Relaxed surfaces of NiRhSb2Er2 (P-4m2)

Miller indices refer to the conventional cell with roughly a = 4.5 Å, c = 6.3 Å. A slab's termination, or an adsorbate's site, needn't be the most stable one. Unless it was free, the lattice is the bulk crystal's, which may come from another functional.

A (001) slab (8 Er, 4 Ni, 4 Rh and 8 Sb atoms), relaxed in r2SCAN+rVV10 with the first 10 atoms held:
24
Lattice="4.4871 0 0 0 8.9741 0 0 0 28.0059" pbc="T T F"
Sb 2.244 0 12.374
Er 0 2.244 12.386
Sb 2.244 4.487 12.374
Er 0 6.731 12.386
Rh 2.244 2.244 14.003
Rh 2.244 6.731 14.003
Er 2.244 0 15.62
Sb 0 2.244 15.632
Er 2.244 4.487 15.62
Sb 0 6.731 15.632
Rh 2.244 2.244 7.94
Sb 0 2.244 9.294
Er 2.244 4.579 9.259
Sb 0 6.731 9.259
Er 2.244 8.882 9.259
Ni 0 0.034 10.812
Ni 0 4.453 10.812
Ni 0 0.065 17.214
Ni 0 4.422 17.214
Sb 2.244 0.034 18.746
Sb 2.244 4.453 18.746
Er 0 6.731 18.71
Er 0 2.244 18.754
Rh 2.244 6.731 20.079

A (001) slab (4 Er, 2 Ni, 2 Rh and 4 Sb atoms), relaxed in r2SCAN+rVV10 with the first 6 atoms held:
12
Lattice="4.4871 0 0 0 4.4871 0 0 0 26.3887" pbc="T T F"
Er 2.244 0 10.769
Sb 0 2.244 10.757
Rh 2.244 2.244 12.386
Sb 2.244 0 14.015
Er 0 2.244 14.003
Ni 0 0 15.567
Sb 2.244 0 7.641
Er 0 2.244 7.673
Ni 0 0 9.2
Er 2.244 0 17.12
Sb 0 2.244 17.127
Rh 2.244 2.244 18.51

A (110) slab (20 Er, 10 Ni, 10 Rh and 20 Sb atoms), relaxed in r2SCAN+rVV10 with the first 32 atoms held:
60
Lattice="6.363 0 0 0 12.6914 0 0 0 31.1442" pbc="T T F"
Sb 1.552 1.586 12.399
Er 4.799 1.586 12.399
Er 1.564 4.759 12.399
Sb 4.81 4.759 12.399
Sb 1.552 7.932 12.399
Er 4.799 7.932 12.399
Er 1.564 11.105 12.399
Sb 4.81 11.105 12.399
Ni 0 0 13.986
Rh 3.181 3.173 13.986
Ni 0 6.346 13.986
Rh 3.181 9.519 13.986
Er 1.564 1.586 15.572
Sb 4.81 1.586 15.572
Sb 1.552 4.759 15.572
Er 4.799 4.759 15.572
Er 1.564 7.932 15.572
Sb 4.81 7.932 15.572
Sb 1.552 11.105 15.572
Er 4.799 11.105 15.572
Rh 3.181 0 17.159
Ni 0 3.173 17.159
Rh 3.181 6.346 17.159
Ni 0 9.519 17.159
Sb 1.552 1.586 18.745
Er 4.799 1.586 18.745
Er 1.564 4.759 18.745
Sb 4.81 4.759 18.745
Sb 1.552 7.932 18.745
Er 4.799 7.932 18.745
Er 1.564 11.105 18.745
Sb 4.81 11.105 18.745
Rh 3.119 9.508 7.873
Ni 0.078 0.012 8.059
Sb 4.872 1.605 9.206
Er 4.761 4.716 9.238
Sb 1.53 4.75 9.231
Er 1.503 7.886 9.222
Sb 4.734 7.955 9.236
Sb 1.565 11.096 9.248
Er 1.69 1.704 9.251
Er 4.766 11.082 9.262
Rh 3.154 0.011 10.805
Ni 6.346 3.181 10.824
Rh 3.224 6.34 10.788
Ni 0 9.506 10.805
Rh 3.21 3.185 20.339
Ni 0.018 6.355 20.319
Ni 0.001 12.678 20.34
Rh 3.139 9.513 20.356
Er 1.598 1.564 21.881
Sb 4.799 1.577 21.896
Sb 1.492 4.779 21.938
Er 4.674 4.877 21.893
Er 1.603 7.888 21.907
Sb 4.832 7.923 21.914
Sb 1.63 11.128 21.908
Er 4.861 11.059 21.921
Ni 6.286 3.185 23.085
Rh 3.244 12.681 23.269

A (100) slab (6 Er, 3 Ni, 3 Rh and 6 Sb atoms), relaxed in r2SCAN+rVV10 with the first 6 atoms held:
18
Lattice="4.4871 0 0 0 6.363 0 0 0 26.4977" pbc="T T F"
Ni 0 0 12.127
Sb 2.244 1.552 12.127
Er 2.244 4.799 12.127
Er 0 1.564 14.371
Rh 2.244 3.181 14.371
Sb 0 4.81 14.371
Sb 2.244 1.443 7.59
Er 2.244 4.715 7.651
Ni 0 0.046 7.845
Rh 2.244 3.244 9.829
Er 0 1.587 9.892
Sb 0 4.813 9.885
Sb 2.244 1.59 16.622
Er 2.244 4.815 16.618
Ni 0 0.05 16.673
Rh 2.244 3.243 18.728
Er 0 1.538 18.83
Sb 0 4.762 18.902

A (112) slab (10 Er, 5 Ni, 5 Rh and 10 Sb atoms), relaxed in r2SCAN+rVV10:
30
Lattice="6.3457 0 0 0 8.9864 0 0 0 24.3204" pbc="T T F"
Sb 1.631 4.592 7.634
Sb 1.734 8.905 7.646
Er 4.831 0.018 7.655
Er 4.803 4.491 7.728
Rh 3.092 2.27 7.794
Ni 3.133 6.749 7.893
Rh 6.294 0.031 9.847
Er 1.57 2.305 9.923
Sb 4.73 2.276 9.939
Ni 6.276 4.495 9.889
Er 1.562 6.717 9.939
Sb 4.757 6.731 9.884
Er 4.755 0.034 12.167
Sb 1.581 0.06 12.161
Ni 3.188 2.265 12.16
Sb 1.581 4.47 12.159
Er 4.755 4.496 12.153
Rh 3.193 6.758 12.16
Ni 6.276 0.035 14.432
Er 1.57 2.224 14.398
Sb 4.73 2.254 14.381
Er 1.562 6.8 14.381
Sb 4.757 6.785 14.436
Rh 6.294 4.499 14.473
Ni 3.133 6.768 16.427
Rh 3.092 2.26 16.526
Er 4.803 0.039 16.593
Er 4.831 4.512 16.666
Sb 1.734 4.611 16.674
Sb 1.631 8.924 16.686

A (113) slab (24 Er, 12 Ni, 12 Rh and 24 Sb atoms), relaxed in r2SCAN+rVV10:
72
Lattice="6.3457 0 0 0 22.8989 0 0 0 25.8597" pbc="T T F"
Rh 0.101 22.214 7.867
Sb 4.832 1.398 8.092
Sb 1.492 12.843 8.094
Er 1.662 1.348 8.179
Er 4.659 12.696 8.27
Ni 6.3 3.493 8.745
Ni 3.109 14.938 8.766
Sb 4.924 5.651 8.911
Sb 1.678 17.09 8.901
Er 1.673 5.751 8.957
Er 4.777 17.186 8.961
Rh 6.29 7.89 9.51
Rh 3.031 19.355 9.508
Er 1.662 10.215 9.788
Sb 4.809 10.153 9.875
Sb 1.626 21.63 9.907
Er 4.779 21.623 9.851
Ni 3.166 0.871 10.301
Ni 6.316 12.313 10.308
Sb 1.599 3.096 10.713
Er 1.551 14.515 10.741
Sb 4.748 14.521 10.708
Er 4.749 3.082 10.751
Rh 3.135 5.339 11.117
Rh 6.262 16.774 11.111
Er 4.774 7.528 11.624
Sb 1.589 7.559 11.599
Er 1.558 18.959 11.628
Sb 4.716 18.991 11.613
Ni 3.144 9.706 12.014
Ni 6.331 21.168 12.037
Sb 1.585 11.863 12.45
Er 1.578 0.449 12.495
Sb 4.751 0.436 12.467
Er 4.758 11.866 12.497
Rh 0.022 2.683 12.935
Rh 3.195 14.099 12.924
Er 1.585 4.917 13.363
Sb 4.758 4.92 13.41
Sb 1.578 16.347 13.392
Er 4.75 16.334 13.365
Ni 6.317 7.076 13.845
Ni 3.158 18.513 13.822
Er 1.601 9.254 14.236
Sb 1.544 20.691 14.247
Er 4.73 20.722 14.232
Sb 4.762 9.223 14.26
Rh 3.089 0.009 14.749
Rh 6.308 11.443 14.743
Er 4.723 2.267 15.118
Er 1.576 13.701 15.109
Sb 4.772 13.687 15.146
Sb 1.575 2.261 15.152
Ni 3.143 4.47 15.551
Ni 6.339 15.911 15.559
Sb 1.636 6.629 15.984
Er 1.606 18.059 16.009
Sb 4.799 18.051 15.953
Er 4.835 6.568 16.072
Rh 3.117 8.892 16.35
Rh 6.204 20.326 16.352
Er 4.846 11.031 16.903
Sb 1.751 11.131 16.949
Er 1.604 22.495 16.899
Sb 4.851 22.592 16.959
Ni 6.282 1.844 17.094
Ni 3.127 13.289 17.115
Er 1.487 4.087 17.59
Er 4.835 15.434 17.681
Sb 4.665 3.94 17.765
Sb 1.66 15.384 17.768
Rh 3.274 17.468 17.993
